Relaxed structures: R-3m KNdTe2(10-11) on P63/mmc BN(0001)

2 cells of KNdTe2(10-11) on 14 of BN(0001), with [01-1-1] along [01-10]; the film is strained by +2.6% and −2.1% in the plane and −0.5% along its normal. The learned potential PET-MAD placed the film on the substrate, for up to three pairs of terminations. DFT then relaxed up to 6 Å on each side of the interface, with the rest of the substrate held and the rest of the film rigid, and the same atoms of each slab alone.

The interface (84 B, 12 K, 84 N, 12 Nd and 24 Te atoms), relaxed in r2SCAN+rVV10:
216
Lattice="-7.5069 -4.3341 0 2.5023 -8.6682 0 0 0 56" pbc="T T F"
B -4.988 -11.557 6.544
N -4.988 -10.113 6.544
N -2.486 -10.113 6.544
B -3.737 -9.39 6.544
B -1.235 -9.39 6.544
N -6.239 -7.946 6.544
N -3.737 -7.946 6.544
N -1.235 -7.946 6.544
N 1.268 -7.946 6.544
B -4.988 -7.223 6.544
B -2.486 -7.223 6.544
B 0.017 -7.223 6.544
N -4.988 -5.779 6.544
N -2.486 -5.779 6.544
N 0.017 -5.779 6.544
B -6.239 -5.056 6.544
B -3.737 -5.056 6.544
B -1.235 -5.056 6.544
B 1.268 -5.056 6.544
N -6.239 -3.612 6.544
N -3.737 -3.611 6.544
N -1.235 -3.611 6.544
B -4.988 -2.889 6.544
B -2.486 -2.889 6.544
B 0.017 -2.889 6.544
N -2.486 -1.444 6.544
N 0.016 -1.444 6.544
B -1.234 -0.722 6.544
N -5.014 -11.567 9.867
B -5.014 -10.122 9.867
B -2.512 -10.122 9.867
N -3.763 -9.4 9.867
N -1.261 -9.4 9.867
B -6.265 -7.955 9.867
B -3.763 -7.955 9.867
B -1.261 -7.955 9.867
B 1.242 -7.955 9.867
N -5.014 -7.233 9.867
N -2.512 -7.233 9.867
N -0.01 -7.233 9.867
B -5.014 -5.788 9.867
B -2.512 -5.788 9.867
B -0.01 -5.788 9.867
N -6.266 -5.066 9.867
N -3.763 -5.066 9.867
N -1.261 -5.066 9.867
N 1.241 -5.066 9.867
B -6.265 -3.621 9.867
B -3.763 -3.621 9.867
B -1.261 -3.621 9.867
N -5.014 -2.899 9.867
N -2.512 -2.898 9.867
N -0.01 -2.898 9.867
B -2.512 -1.454 9.867
B -0.01 -1.454 9.867
N -1.261 -0.732 9.867
B -5.005 -11.558 13.236
N -5.005 -10.113 13.236
N -2.502 -10.113 13.236
B -3.753 -9.39 13.236
B -1.251 -9.39 13.236
N -6.256 -7.946 13.236
N -3.753 -7.946 13.236
N -1.251 -7.946 13.236
N 1.251 -7.946 13.236
B -5.005 -7.223 13.236
B -2.502 -7.223 13.236
B 0 -7.223 13.236
N -5.005 -5.779 13.236
N -2.502 -5.779 13.236
N 0 -5.779 13.236
B -6.256 -5.056 13.236
B -3.753 -5.056 13.236
B -1.251 -5.056 13.236
B 1.251 -5.056 13.236
N -6.256 -3.612 13.236
N -3.753 -3.612 13.236
N -1.251 -3.612 13.236
B -5.005 -2.889 13.236
B -2.502 -2.889 13.236
B 0 -2.889 13.236
N -2.502 -1.445 13.236
N 0 -1.445 13.236
B -1.251 -0.722 13.236
N -5.005 -11.558 16.471
B -5.005 -10.113 16.471
B -2.502 -10.113 16.471
N -3.753 -9.39 16.471
N -1.251 -9.39 16.471
B -6.256 -7.946 16.471
B -3.753 -7.946 16.471
B -1.251 -7.946 16.471
B 1.251 -7.946 16.471
N -5.005 -7.223 16.471
N -2.502 -7.223 16.471
N 0 -7.223 16.471
B -5.005 -5.779 16.471
B -2.502 -5.779 16.471
B 0 -5.779 16.471
N -6.256 -5.056 16.471
N -3.753 -5.056 16.471
N -1.251 -5.056 16.471
N 1.251 -5.056 16.471
B -6.256 -3.612 16.471
B -3.753 -3.612 16.471
B -1.251 -3.612 16.471
N -5.005 -2.889 16.471
N -2.502 -2.889 16.471
N 0 -2.889 16.471
B -2.502 -1.445 16.471
B 0 -1.445 16.471
N -1.251 -0.722 16.471
B -5 -11.567 19.775
N -5 -10.122 19.772
N -2.498 -10.122 19.776
B -3.749 -9.4 19.775
B -1.247 -9.399 19.781
N -6.252 -7.955 19.776
N -3.751 -7.955 19.776
N -1.248 -7.954 19.783
N 1.255 -7.955 19.779
B -5.002 -7.232 19.773
B -2.499 -7.233 19.777
B 0.004 -7.233 19.779
N -5.001 -5.788 19.775
N -2.498 -5.788 19.783
N 0.004 -5.788 19.78
B -6.253 -5.065 19.777
B -3.75 -5.066 19.779
B -1.247 -5.066 19.781
B 1.256 -5.066 19.776
N -6.251 -3.621 19.773
N -3.75 -3.621 19.78
N -1.248 -3.621 19.784
B -5.001 -2.898 19.776
B -2.499 -2.898 19.781
B 0.004 -2.899 19.777
N -2.498 -1.453 19.783
N 0.004 -1.454 19.778
B -1.247 -0.731 19.78
N -3.738 -9.415 23.034
B -3.744 -7.977 23.048
N -6.241 -5.08 23.023
N -4.988 -11.58 23.074
B -4.991 -10.137 23.069
B -2.49 -10.138 23.082
N -1.237 -9.415 23.111
B -6.242 -7.971 23.063
B -1.23 -7.974 23.102
B 1.272 -7.969 23.101
N -4.988 -7.246 23.067
N -2.488 -7.247 23.102
N 0.016 -7.246 23.114
B -4.996 -5.8 23.062
B -2.485 -5.797 23.068
B 0.02 -5.8 23.088
N -3.737 -5.081 23.101
N -1.236 -5.078 23.104
N 1.266 -5.079 23.05
B -6.24 -3.636 23.071
B -3.74 -3.63 23.104
B -1.234 -3.629 23.092
N -4.988 -2.912 23.085
N -2.487 -2.912 23.114
N 0.016 -2.912 23.056
B -2.485 -1.467 23.114
B 0.017 -1.466 23.07
N -1.236 -0.746 23.105
K -3.218 -6.672 25.99
Te -4.95 -9.518 26.712
Te -6.147 -5.172 26.746
Nd 1.622 -7.825 27.972
Nd 0.359 -3.46 28.016
Te -1.092 -6.235 28.754
Te -2.308 -1.886 28.771
K -2.917 -9.102 29.606
K -4.193 -4.662 29.655
Te -4.783 -11.846 30.808
Te -6.012 -7.518 30.826
Nd 0.117 -5.91 31.727
Nd -1.134 -1.576 31.727
Te -1.216 -8.674 32.748
Te -2.467 -4.34 32.748
K -3.015 -11.415 33.682
K -4.267 -7.081 33.682
Te 1.436 -5.487 34.614
Te 0.185 -1.153 34.614
Nd 0.108 -8.246 35.634
Nd -1.143 -3.912 35.634
Te -2.476 -6.676 36.655
Te -3.728 -2.342 36.655
K -4.276 -9.417 37.59
K -5.527 -5.083 37.59
Te 1.426 -7.824 38.521
Te 0.175 -3.489 38.521
Nd -1.153 -6.248 39.541
Nd -2.404 -1.914 39.541
Te -2.486 -9.012 40.562
Te -3.737 -4.678 40.562
K -4.286 -11.754 41.497
K -5.537 -7.42 41.497
Te 0.166 -5.826 42.429
Te -1.085 -1.492 42.429
Nd -1.162 -8.585 43.449
Nd -2.413 -4.25 43.449
Te -2.555 -11.325 44.424
Te -3.825 -6.979 44.412
K -5.609 -9.817 45.536
K -6.874 -5.413 45.567
Te 0.003 -8.271 46.442
Te -1.199 -3.909 46.495
Nd -2.66 -6.688 47.299
Nd -3.948 -2.328 47.351
Te -3.745 -9.319 48.552
Te -4.935 -4.98 48.59
K 0.869 -3.448 49.322

The strained slab of R-3m KNdTe2(10-11) alone (12 K, 12 Nd and 24 Te atoms), relaxed in r2SCAN+rVV10:
48
Lattice="-7.5069 -4.3341 0 2.5023 -8.6682 0 0 0 38.4" pbc="T T F"
K -3.21 -6.741 7.504
Te -4.929 -9.544 8.279
Te -6.108 -5.195 8.327
Nd 1.67 -7.843 9.581
Nd 0.389 -3.478 9.6
Te -1.066 -6.258 10.337
Te -2.273 -1.897 10.384
K -2.898 -9.114 11.2
K -4.169 -4.685 11.248
Te -4.761 -11.859 12.422
Te -5.999 -7.54 12.425
Nd 0.129 -5.928 13.337
Nd -1.122 -1.594 13.337
Te -1.204 -8.692 14.357
Te -2.455 -4.358 14.357
K -3.004 -11.433 15.292
K -4.255 -7.099 15.292
Te 1.448 -5.505 16.224
Te 0.196 -1.171 16.224
Nd 0.12 -8.264 17.244
Nd -1.131 -3.93 17.244
Te -2.465 -6.694 18.265
Te -3.716 -2.36 18.265
K -4.264 -9.436 19.199
K -5.516 -5.102 19.199
Te 1.438 -7.842 20.131
Te 0.187 -3.508 20.131
Nd -1.141 -6.266 21.151
Nd -2.392 -1.933 21.151
Te -2.474 -9.03 22.172
Te -3.725 -4.696 22.172
K -4.274 -11.772 23.107
K -5.525 -7.438 23.107
Te 0.177 -5.844 24.038
Te -1.074 -1.51 24.038
Nd -1.15 -8.603 25.058
Nd -2.402 -4.269 25.058
Te -2.544 -11.343 26.034
Te -3.813 -6.997 26.022
K -5.597 -9.835 27.146
K -6.862 -5.431 27.177
Te 0.015 -8.289 28.052
Te -1.188 -3.927 28.105
Nd -2.648 -6.707 28.909
Nd -3.936 -2.346 28.961
Te -3.733 -9.337 30.161
Te -4.923 -4.998 30.199
K 0.88 -3.467 30.932
